Relaxed structures: Fm-3m Ag(111) on R-3m RbNdSe2(10-14)

17 cells of Ag(111) on 3 of RbNdSe2(10-14), with [3-41] along [3-2-1-1]; the film is strained by +1.9% and −2.3% in the plane and +0.3% along its normal. The learned potential PET-MAD placed the film on the substrate, for up to three pairs of terminations. DFT then relaxed up to 6 Å on each side of the interface, with the rest of the substrate held and the rest of the film rigid, and the same atoms of each slab alone.

The interface (Ag85Nd18Rb18Se36), relaxed in r2SCAN+rVV10:
157
Lattice="4.3439 9.3783 0 -8.6877 9.3783 0 0 0 43.2" pbc="T T F"
Se 0.003 1.818 7.281
Rb -6.51 8.514 7.322
Rb -2.166 8.514 7.322
Rb 2.178 8.514 7.322
Se -4.341 11.196 7.281
Se 0.003 11.196 7.281
Nd -2.172 3.738 7.659
Se -4.344 5.84 7.665
Se 0 5.84 7.665
Nd -6.516 13.117 7.659
Nd -2.172 13.117 7.659
Se -4.344 15.218 7.665
Se -2.172 3.883 10.574
Se -6.516 13.261 10.574
Se -2.172 13.261 10.574
Rb 0.002 1.235 10.681
Nd -4.345 5.985 10.666
Nd -0.001 5.985 10.666
Rb -4.342 10.613 10.681
Rb 0.002 10.613 10.681
Nd -4.345 15.363 10.666
Se -6.519 8.018 10.862
Se -2.175 8.018 10.862
Se 2.169 8.018 10.862
Se -4.344 6 13.723
Se 0 6 13.723
Se -4.344 15.378 13.723
Rb -2.172 3.342 13.921
Nd -6.516 8.031 13.921
Nd -2.172 8.031 13.921
Nd 2.172 8.031 13.921
Rb -6.516 12.721 13.921
Rb -2.172 12.721 13.921
Se 0 0.685 14.119
Se -4.344 10.064 14.119
Se 0 10.064 14.119
Se -6.516 8.011 16.902
Se -2.172 8.011 16.902
Se 2.172 8.011 16.902
Nd 0 0.665 17.1
Rb -4.344 5.354 17.1
Rb 0 5.354 17.1
Nd -4.344 10.043 17.1
Nd 0 10.043 17.1
Rb -4.344 14.733 17.1
Se -2.172 2.697 17.298
Se -6.516 12.075 17.298
Se -2.172 12.075 17.298
Se -0.004 0.678 20.082
Se -4.339 10.052 20.081
Se 0.004 10.051 20.086
Nd -2.175 2.709 20.288
Rb -6.52 7.398 20.267
Rb 2.184 7.404 20.35
Nd -6.509 12.076 20.291
Nd -2.171 12.085 20.29
Rb -2.174 7.408 20.35
Se -4.337 4.749 20.485
Se 0.006 4.754 20.511
Se -4.35 14.12 20.504
Se -2.183 2.715 23.269
Se -6.505 12.06 23.269
Se -2.16 12.065 23.266
Rb -0.006 0.067 23.431
Nd -4.368 4.742 23.442
Rb -4.341 9.425 23.416
Rb 0.012 9.449 23.424
Nd 0.012 4.685 23.451
Nd -4.317 14.085 23.469
Se -2.182 16.125 23.579
Se -2.149 6.712 23.882
Se 2.18 6.697 23.888
Ag -2.46 3.252 26.261
Ag -1.943 15.962 26.294
Ag 0.347 2.751 26.42
Ag 2.149 4.934 26.37
Ag -3.472 6.031 26.417
Ag 1.126 7.717 26.425
Ag -1.709 8.265 26.419
Ag -2.711 11.028 26.387
Ag -5.532 11.579 26.35
Ag -4.739 16.52 26.431
Ag -0.661 5.464 26.504
Ag -7.298 9.371 26.546
Ag 2.913 9.917 26.537
Ag -0.897 13.194 26.463
Ag -3.73 13.737 26.543
Ag -4.507 8.822 26.598
Ag 0.095 10.459 26.56
Ag -5.056 5.513 28.749
Ag -1.22 2.212 28.796
Ag 0.594 4.397 28.791
Ag -2.242 4.928 28.793
Ag 2.368 6.59 28.792
Ag -0.44 7.153 28.782
Ag -3.231 7.667 28.816
Ag -6.062 8.22 28.824
Ag 1.348 9.334 28.824
Ag -1.503 9.909 28.792
Ag -4.29 10.507 28.799
Ag -7.088 11.028 28.805
Ag 0.345 12.123 28.811
Ag -2.462 12.662 28.829
Ag -5.317 13.228 28.797
Ag -3.499 15.434 28.784
Ag -4.53 18.16 28.817
Ag 0.029 1.086 31.146
Ag -0.993 3.844 31.146
Ag -3.804 4.396 31.146
Ag 0.796 6.051 31.146
Ag -2.015 6.602 31.146
Ag -4.826 7.154 31.146
Ag 2.584 8.257 31.146
Ag -0.226 8.809 31.146
Ag -3.037 9.361 31.146
Ag -5.848 9.912 31.146
Ag 1.562 11.016 31.146
Ag -1.248 11.567 31.146
Ag -4.059 12.119 31.146
Ag -6.87 12.671 31.146
Ag -2.27 14.326 31.146
Ag -5.081 14.877 31.146
Ag -3.293 17.084 31.146
Ag 0.235 2.733 33.492
Ag -2.575 3.284 33.492
Ag 2.024 4.939 33.492
Ag -0.787 5.491 33.492
Ag -3.598 6.043 33.492
Ag 1.002 7.698 33.492
Ag -1.809 8.249 33.492
Ag -4.62 8.801 33.492
Ag -7.43 9.353 33.492
Ag 2.791 9.904 33.492
Ag -0.02 10.456 33.492
Ag -2.831 11.008 33.492
Ag -5.642 11.559 33.492
Ag -1.042 13.214 33.492
Ag -3.853 13.766 33.492
Ag -2.064 15.973 33.492
Ag -4.875 16.524 33.492
Ag -1.342 2.175 35.859
Ag 0.447 4.382 35.859
Ag -2.364 4.934 35.859
Ag 2.236 6.589 35.859
Ag -0.575 7.14 35.859
Ag -3.386 7.692 35.859
Ag -6.197 8.244 35.859
Ag 4.024 8.795 35.859
Ag 1.214 9.347 35.859
Ag -1.597 9.899 35.859
Ag -4.408 10.45 35.859
Ag -7.219 11.002 35.859
Ag 0.192 12.105 35.859
Ag -2.619 12.657 35.859
Ag -5.43 13.209 35.859
Ag -0.831 14.864 35.859
Ag -3.641 15.415 35.859

The strained slab of Fm-3m Ag(111) alone (Ag85), relaxed in r2SCAN+rVV10:
85
Lattice="4.3439 9.3783 0 -8.6877 9.3783 0 0 0 23.04" pbc="T T F"
Ag 0.365 2.737 6.807
Ag -2.446 3.288 6.807
Ag 2.154 4.944 6.807
Ag -0.657 5.495 6.806
Ag -3.468 6.047 6.807
Ag 1.131 7.702 6.808
Ag -1.679 8.253 6.808
Ag -4.49 8.805 6.807
Ag -7.301 9.357 6.807
Ag 2.92 9.908 6.808
Ag 0.109 10.459 6.807
Ag -2.702 11.012 6.808
Ag -5.513 11.564 6.807
Ag -0.912 13.218 6.807
Ag -3.722 13.77 6.807
Ag -1.935 15.978 6.808
Ag -4.746 16.529 6.808
Ag -1.216 2.177 9.172
Ag 0.573 4.384 9.173
Ag -2.238 4.935 9.173
Ag -5.049 5.487 9.173
Ag 2.362 6.59 9.173
Ag -0.449 7.142 9.173
Ag -3.259 7.693 9.173
Ag -6.069 8.245 9.173
Ag 1.34 9.348 9.173
Ag -1.471 9.9 9.173
Ag -4.283 10.452 9.173
Ag -7.093 11.003 9.173
Ag 0.318 12.106 9.173
Ag -2.493 12.658 9.173
Ag -5.303 13.21 9.173
Ag -3.516 15.417 9.173
Ag -4.537 18.176 9.173
Ag 0 1.06 11.52
Ag -1.022 3.818 11.52
Ag -3.833 4.37 11.52
Ag 0.767 6.025 11.52
Ag -2.044 6.576 11.52
Ag -4.855 7.128 11.52
Ag 2.555 8.231 11.52
Ag -0.255 8.783 11.52
Ag -3.066 9.335 11.52
Ag -5.877 9.886 11.52
Ag 1.533 10.99 11.52
Ag -1.277 11.541 11.52
Ag -4.088 12.093 11.52
Ag -6.899 12.645 11.52
Ag -2.3 14.3 11.52
Ag -5.11 14.851 11.52
Ag -3.322 17.058 11.52
Ag 0.206 2.707 13.866
Ag -2.604 3.258 13.866
Ag 1.995 4.913 13.866
Ag -0.816 5.465 13.866
Ag -3.627 6.017 13.866
Ag 0.973 7.672 13.866
Ag -1.838 8.223 13.866
Ag -4.649 8.775 13.866
Ag -7.459 9.327 13.866
Ag 2.762 9.878 13.866
Ag -0.049 10.43 13.866
Ag -2.86 10.982 13.866
Ag -5.671 11.533 13.866
Ag -1.071 13.188 13.866
Ag -3.882 13.74 13.866
Ag -2.093 15.947 13.866
Ag -4.904 16.498 13.866
Ag -1.371 2.149 16.233
Ag 0.418 4.356 16.233
Ag -2.393 4.908 16.233
Ag 2.207 6.563 16.233
Ag -0.604 7.114 16.233
Ag -3.415 7.666 16.233
Ag -6.226 8.218 16.233
Ag 3.995 8.769 16.233
Ag 1.185 9.321 16.233
Ag -1.626 9.873 16.233
Ag -4.437 10.424 16.233
Ag -7.248 10.976 16.233
Ag 0.162 12.079 16.233
Ag -2.648 12.631 16.233
Ag -5.459 13.183 16.233
Ag -0.86 14.838 16.233
Ag -3.67 15.389 16.233
